Relaxed structures from a DFT study of Hf(CH3NCH2)(N(CH3)2) adsorbed on Si-terminated HfSi(210) (axes b < c < a)

They can include metastable forms and reference structures, such as a clean host or a free molecule. Learned potentials proposed many of the starting structures, and made any amorphous part.

A slab (C4H11Hf25N2Si24), relaxed in rev-vdW-DF2 with the first 20 atoms held:
66
Lattice="11.48 0 0 -4.7718 9.3161 0 0 0 25" pbc="T T F"
Si 0.788 1.233 6
Si 4.815 4.577 6
Si -1.598 5.891 6
Si 2.429 9.235 6
Hf 9.566 1.217 6.156
Hf 3.223 2.393 6.156
Hf 7.18 5.875 6.156
Hf 0.837 7.051 6.156
Hf 6.514 2.595 6.669
Hf 0.172 3.771 6.669
Hf 4.129 7.253 6.669
Hf -2.214 8.428 6.669
Si 4.923 0.411 6.825
Si 8.95 3.754 6.825
Si 2.537 5.069 6.825
Si 6.564 8.412 6.825
Si 2.329 3.303 8.543
Si 7.395 4.618 8.543
Si -0.057 7.961 8.543
Si 5.009 9.276 8.543
Hf 4.691 4.638 8.722
Hf -1.647 5.765 8.749
Hf 2.309 9.246 8.749
Hf 0.739 1.109 8.754
Hf 4.028 1.327 9.24
Hf 9.186 2.482 9.246
Hf 1.651 6.003 9.241
Hf 6.784 7.138 9.24
Si 0.076 3.762 9.339
Si -2.316 8.412 9.342
Si 6.479 2.494 9.373
Si 4.072 7.183 9.424
Si 4.915 3.333 11.044
Hf 2.232 3.349 11.185
Hf 7.348 4.522 11.195
Hf -0.16 7.989 11.184
Hf 4.983 9.196 11.203
Si -0.143 2.083 11.334
Si -2.549 6.726 11.326
Si 2.569 7.984 11.376
Hf 1.551 0.064 11.605
Hf -0.809 4.743 11.608
Hf 6.715 1.278 11.816
Hf 4.348 5.833 11.862
Si 9.073 2.559 12.043
Si 1.55 5.874 12.029
Si 6.654 7.211 12.03
Si 3.928 1.181 12.082
Hf 5.021 3.131 13.647
H 6.477 0.362 13.975
N 4.425 5.214 14.1
C 6.582 1.466 14.22
H 2.927 3.681 14.363
H 7.605 1.636 14.6
H 6.162 6.33 14.571
H 2.34 5.283 14.682
C 3.253 4.675 14.806
C 5.193 6.078 15.02
N 5.551 1.914 15.134
H 4.656 7.022 15.226
H 3.455 4.523 15.882
H 5.371 5.567 15.985
H 5.224 0.193 16.307
C 5.447 1.272 16.42
H 6.391 1.356 16.991
H 4.641 1.731 17.011

A slab (C4H11Hf25N2Si24), relaxed in rev-vdW-DF2 with the first 20 atoms held:
66
Lattice="11.48 0 0 -4.7718 9.3161 0 0 0 25" pbc="T T F"
Si 0.788 1.233 6
Si 4.815 4.577 6
Si -1.598 5.891 6
Si 2.429 9.235 6
Hf 9.566 1.217 6.156
Hf 3.223 2.393 6.156
Hf 7.18 5.875 6.156
Hf 0.837 7.051 6.156
Hf 6.514 2.595 6.669
Hf 0.172 3.771 6.669
Hf 4.129 7.253 6.669
Hf -2.214 8.428 6.669
Si 4.923 0.411 6.825
Si 8.95 3.754 6.825
Si 2.537 5.069 6.825
Si 6.564 8.412 6.825
Si 2.329 3.303 8.543
Si 7.395 4.618 8.543
Si -0.057 7.961 8.543
Si 5.009 9.276 8.543
Hf 0.74 1.11 8.749
Hf 2.304 9.296 8.732
Hf 4.694 4.588 8.754
Hf -1.647 5.768 8.756
Hf 4.035 1.348 9.237
Hf 9.17 2.479 9.242
Hf 1.64 5.986 9.232
Hf 6.801 7.14 9.243
Si 0.067 3.756 9.342
Si -2.308 8.423 9.338
Si 6.46 2.528 9.431
Si 4.093 7.149 9.375
Si 2.535 8 11.051
Hf 2.233 3.328 11.171
Hf 7.37 4.544 11.203
Hf -0.154 8.013 11.199
Hf 4.964 9.194 11.186
Si -0.161 2.077 11.324
Si -2.526 6.748 11.33
Si 4.955 3.349 11.394
Hf 1.58 0.097 11.602
Hf -0.837 4.727 11.607
Hf 4.341 5.96 11.814
Hf 6.729 1.167 11.899
Si 3.93 1.238 12.025
Si 9.04 2.56 12.04
Si 1.548 5.825 12.043
Si 6.69 7.221 12.029
Hf 2.47 7.785 13.623
N 6.684 0.59 14.051
N 4.058 6.394 14.122
H 3.401 4.393 14.334
H 4.631 8.434 14.445
H -0.087 9.118 14.36
H 8.355 1.801 14.579
C 0.953 9.002 14.69
H 5.914 7.296 14.752
C 4.024 5.125 14.868
C 4.82 7.408 14.864
C 7.438 1.394 15.029
H 5.04 4.703 14.977
H 6.822 2.238 15.388
H 1.018 9.026 15.791
H 7.716 0.79 15.915
H 3.602 5.265 15.882
H 4.556 7.411 15.939

A slab (C4H11Hf25N2Si24), relaxed in rev-vdW-DF2 with the first 20 atoms held:
66
Lattice="11.48 0 0 -4.7718 9.3161 0 0 0 25" pbc="T T F"
Si 0.788 1.233 6
Si 4.815 4.577 6
Si -1.598 5.891 6
Si 2.429 9.235 6
Hf 9.566 1.217 6.156
Hf 3.223 2.393 6.156
Hf 7.18 5.875 6.156
Hf 0.837 7.051 6.156
Hf 6.514 2.595 6.669
Hf 0.172 3.771 6.669
Hf 4.129 7.253 6.669
Hf -2.214 8.428 6.669
Si 4.923 0.411 6.825
Si 8.95 3.754 6.825
Si 2.537 5.069 6.825
Si 6.564 8.412 6.825
Si 2.329 3.303 8.543
Si 7.395 4.618 8.543
Si -0.057 7.961 8.543
Si 5.009 9.276 8.543
Hf 0.757 1.097 8.741
Hf 4.689 4.614 8.744
Hf 2.302 9.268 8.749
Hf -1.665 5.786 8.764
Hf 4.021 1.335 9.238
Hf 9.177 2.49 9.23
Hf 1.646 6.006 9.23
Hf 6.807 7.142 9.245
Si 6.447 2.519 9.345
Si 4.072 7.183 9.339
Si 0.069 3.806 9.38
Si -2.301 8.423 9.427
Si -0.144 2.046 11.069
Hf 2.24 3.315 11.183
Hf 7.36 4.531 11.181
Hf -0.13 7.979 11.197
Hf 4.997 9.17 11.198
Si 4.948 3.311 11.327
Si 2.584 7.976 11.33
Si -2.507 6.719 11.418
Hf 6.706 1.212 11.598
Hf 4.361 5.887 11.592
Hf 1.536 0.122 11.907
Hf -0.762 4.693 11.854
Si 4.014 1.176 12.034
Si 8.99 2.51 12.011
Si 1.647 5.858 12.005
Si 6.656 7.137 12.032
Hf -0.385 2.121 13.652
N 1.055 0.497 14.051
N -0.598 4.242 14.162
H 2.844 1.586 14.441
H 6.013 8.621 14.394
H 8.782 4.625 14.53
H 1.348 5.001 14.526
C 11.297 0.194 14.777
C 1.916 1.284 14.938
H 9.265 2.964 14.852
C -1.854 4.032 14.916
C 0.359 4.995 15
H 0.039 6.044 15.129
H 1.402 2.233 15.291
H -0.042 0.138 15.867
H 2.132 0.732 15.869
H -1.715 4.24 15.989
H 0.449 4.538 16.005

A slab (C4H11Hf25N2Si24), relaxed in rev-vdW-DF2 with the first 20 atoms held:
66
Lattice="11.48 0 0 -4.7718 9.3161 0 0 0 25" pbc="T T F"
Si 0.788 1.233 6
Si 4.815 4.577 6
Si -1.598 5.891 6
Si 2.429 9.235 6
Hf 9.566 1.217 6.156
Hf 3.223 2.393 6.156
Hf 7.18 5.875 6.156
Hf 0.837 7.051 6.156
Hf 6.514 2.595 6.669
Hf 0.172 3.771 6.669
Hf 4.129 7.253 6.669
Hf -2.214 8.428 6.669
Si 4.923 0.411 6.825
Si 8.95 3.754 6.825
Si 2.537 5.069 6.825
Si 6.564 8.412 6.825
Si 2.329 3.303 8.543
Si 7.395 4.618 8.543
Si -0.057 7.961 8.543
Si 5.009 9.276 8.543
Hf 2.303 9.298 8.729
Hf 0.738 1.112 8.75
Hf 4.692 4.592 8.754
Hf -1.647 5.767 8.755
Hf 4.035 1.348 9.239
Hf 1.638 5.987 9.231
Hf 6.8 7.139 9.237
Hf 9.169 2.481 9.254
Si 0.067 3.756 9.344
Si -2.31 8.425 9.338
Si 6.459 2.531 9.42
Si 4.093 7.152 9.371
Si 2.54 7.997 11.041
Hf 2.229 3.337 11.176
Hf 7.371 4.544 11.204
Hf -0.154 8.022 11.202
Hf 4.96 9.199 11.182
Si -0.162 2.08 11.331
Si -2.528 6.749 11.32
Si 4.95 3.353 11.381
Hf 1.579 0.096 11.606
Hf -0.837 4.73 11.607
Hf 6.752 1.183 11.834
Hf 4.334 5.966 11.822
Si 3.932 1.227 12.026
Si 6.69 7.221 12.021
Si 9.042 2.565 12.075
Si 1.539 5.844 12.053
Hf 2.417 7.887 13.625
H 5.863 1.496 13.936
N 4.053 6.519 14.092
C 6.646 0.747 14.253
H 3.419 4.516 14.36
H 4.573 8.58 14.374
H 5.898 7.479 14.662
C 4.803 7.563 14.8
H 7.371 1.286 14.894
C 4.04 5.269 14.87
N 1.26 8.907 14.892
H 5.06 4.858 14.983
H 4.215 0.393 15.59
H 3.623 5.43 15.883
H 4.559 7.576 15.879
C 0.309 9.123 15.953
H -0.06 8.159 16.331
H 5.533 0.368 16.793
